Relaxed surfaces of Cu2GaBS4 (I-4)

Miller indices refer to the conventional cell with roughly a = 5.2 Å, c = 9.9 Å. A slab's termination, or an adsorbate's site, needn't be the most stable one. Unless it was free, the lattice is the bulk crystal's, which may come from another functional.

A (110) slab (3 B, 6 Cu, 3 Ga and 12 S atoms), relaxed in r2SCAN with the first 8 atoms held:
24
Lattice="6.1203 0 0 -1.8075 5.8473 0 0 0 23.4512" pbc="T T F"
S 4.331 3.594 10.703
Cu 0 0 10.918
Ga 2.156 2.924 10.918
S 2.159 0.648 11.134
B 3.06 0 12.735
S 4.904 0.629 12.721
Cu -0.904 2.924 12.735
S 1.196 3.9 12.748
S 2.214 0.655 6.77
S 4.379 3.535 7.495
Cu 2.34 2.61 7.725
Ga -1.339 5.741 7.781
Cu 2.882 0.103 8.923
S 5.096 0.951 9.105
B 5.213 2.897 9.093
S 0.925 3.578 9.099
S 2.154 0.698 14.299
Ga 4.322 5.795 14.563
Cu 2.034 2.967 14.715
S 4.285 3.514 14.776
B -0.56 2.76 15.914
Cu 1.534 5.575 15.951
S 5.254 0.954 16.414
S 0.901 3.529 16.621

A (110) slab (6 B, 12 Cu, 6 Ga and 24 S atoms), relaxed in r2SCAN:
48
Lattice="7.2658 0 0 0 9.8509 0 0 0 25.0386" pbc="T T F"
S 2.094 8.348 7.178
S 5.641 3.62 7.315
Cu 0.671 9.816 7.654
Ga 0.404 4.173 8.073
S 3.838 1.442 8.614
B 5.326 2.568 8.821
S 3.486 6.192 8.78
S 0.289 6.363 8.768
B 1.967 7.425 8.774
S 7.063 1.389 8.941
Cu 1.885 2.427 9.067
Cu 5.502 7.089 9.216
Cu 3.565 0.234 10.491
S 5.463 3.584 10.534
S 1.924 8.506 10.475
Cu 7.177 5.061 10.602
Ga 3.687 5.004 10.687
Ga 0.1 9.847 10.742
S 5.42 8.61 10.884
S 1.8 3.716 10.998
S 3.403 1.408 12.475
B 1.841 2.556 12.55
S 7.027 6.35 12.477
Cu 1.825 7.424 12.487
B 5.425 7.481 12.489
S 0.239 1.424 12.562
Cu 5.441 2.498 12.551
S 3.863 6.333 12.563
S 5.465 8.642 14.041
S 1.846 3.684 14.155
Ga 7.166 4.921 14.297
Cu 0.089 0.136 14.437
Ga 3.579 0.078 14.352
Cu 3.701 5.16 14.547
S 1.803 8.51 14.505
S 5.342 3.58 14.563
Cu 1.763 2.164 15.823
Cu 5.381 7.353 15.971
S 0.203 6.314 16.098
B 1.94 7.494 16.217
S 3.78 1.267 16.259
S 6.977 1.437 16.271
B 5.299 2.5 16.265
S 3.428 6.368 16.425
Ga 6.862 9.098 16.966
Cu 6.595 4.89 17.385
S 1.625 8.545 17.724
S 5.172 3.422 17.86

A (101) slab (3 B, 6 Cu, 3 Ga and 12 S atoms), relaxed in r2SCAN with the first 8 atoms held:
24
Lattice="5.1377 0 0 -2.5688 5.5551 0 0 0 27.1659" pbc="T T F"
Cu 2.569 3.179 11.625
S 3.996 1.461 11.995
Cu 0 5.363 12.764
S 1.446 3.718 13.516
Ga 0 1.991 13.903
S 1.142 0.124 14.56
B 2.569 4.175 15.042
S 3.691 2.663 15.541
S -0.911 3.662 7.221
Cu 2.683 4.971 7.748
Cu 2.804 2.458 8.524
S 3.963 0.537 9
Ga -0.119 4.315 9.236
S 1.113 2.505 9.998
B 0.012 0.97 10.51
S -1.431 5.037 11.001
Cu 2.567 0.787 16.173
S 1.458 4.652 16.556
Cu 0.006 3.033 17.311
S 1.378 1.34 18.031
Ga 2.608 5.031 18.521
B 2.893 1.591 19.044
S -1.363 3.203 19.211
S 3.605 0.197 19.969

A (102) slab (6 B, 12 Cu, 6 Ga and 24 S atoms), relaxed in r2SCAN with the first 16 atoms held:
48
Lattice="5.1377 0 0 0 14.2346 0 0 0 23.4143" pbc="T T F"
S 1.427 5.071 10.625
Cu 0 3.259 10.825
Cu 0 6.817 10.825
S 1.122 8.783 10.813
B 0 10.376 10.825
S 1.142 11.955 10.85
Ga 0 13.935 10.825
S 1.446 1.46 11.011
S 3.996 10.334 12.403
B 2.569 1.404 12.603
S 3.71 2.983 12.627
Ga 2.569 4.963 12.603
Cu 2.569 8.522 12.603
Cu 2.569 12.08 12.603
S 3.691 14.046 12.591
S 4.015 6.723 12.789
S 1.428 8.726 6.956
S 1.121 1.364 7.077
S 1.226 12.606 7.073
S 1.567 5.104 7.429
Cu 0.497 10.615 7.641
Cu 0.302 6.974 7.72
B 0.36 14.022 7.707
Ga 0.393 3.294 7.946
S 4.006 14.041 8.844
Cu 2.481 1.56 8.938
Ga 2.46 8.701 8.911
Cu 2.505 12.133 8.963
S 3.649 3.478 9.101
B 2.595 5.166 9.051
S 3.7 6.716 9.072
S 4.021 10.422 9.218
S 1.423 1.422 14.175
S 1.112 5.023 14.39
S 1.171 8.223 14.384
Ga 0.004 10.125 14.382
Cu 5.117 13.901 14.428
B 5.115 6.644 14.455
S 1.381 12.04 14.537
Cu 4.885 3.147 14.599
B 2.864 11.995 15.598
Ga 3.057 1.329 15.721
Cu 2.919 4.83 15.744
Cu 2.931 8.425 15.665
S 4.194 6.656 16.069
S 3.691 10.448 16.152
S 3.74 13.468 16.283
S 3.92 3.053 16.661

A (121) slab (5 B, 10 Cu, 5 Ga and 20 S atoms), relaxed in r2SCAN with the first 14 atoms held:
40
Lattice="6.1203 0 0 0.3489 9.4935 0 0 0 25.0218" pbc="T T F"
S 2.154 7.501 10.475
B 3.06 2.085 10.986
S 1.216 1.509 11.239
Ga 2.156 5.481 11.545
S 6.102 4.945 12.001
Cu 1.253 8.878 12.105
S 5.273 7.971 12.466
S 3.962 2.099 12.713
Cu 6.12 2.78 12.664
B 5.217 6.177 13.223
S 3.373 5.6 13.477
Ga 3.964 0.079 13.783
S 2.138 9.036 14.238
Cu 3.06 3.475 14.342
S 2.101 6.268 7.511
Ga 4.003 7.659 7.495
S 1.052 9.167 7.877
S 6.07 3.309 8.03
Cu 2.771 0.291 8.167
Cu 1.823 4.293 8.534
B 1.179 7.409 8.731
S 5.519 6.732 9.015
Ga 0.096 1.462 9.218
S 4.022 0.876 9.831
Cu 5.372 4.582 9.806
S 3.177 3.874 10.232
Cu 4.337 8.115 10.375
S 0.949 2.598 14.688
S 6.204 6.179 14.892
Cu 2.29 6.908 15.058
B 0.947 0.818 15.536
S 5.155 0.239 15.741
Ga 6.182 4.19 16.083
Cu 5.023 7.588 16.154
S 3.98 3.7 16.494
Cu 3.58 1.527 16.698
B 2.835 5.069 17.136
S 3.227 6.821 17.137
S 1.651 0.741 17.227
S 1.273 4.532 17.915
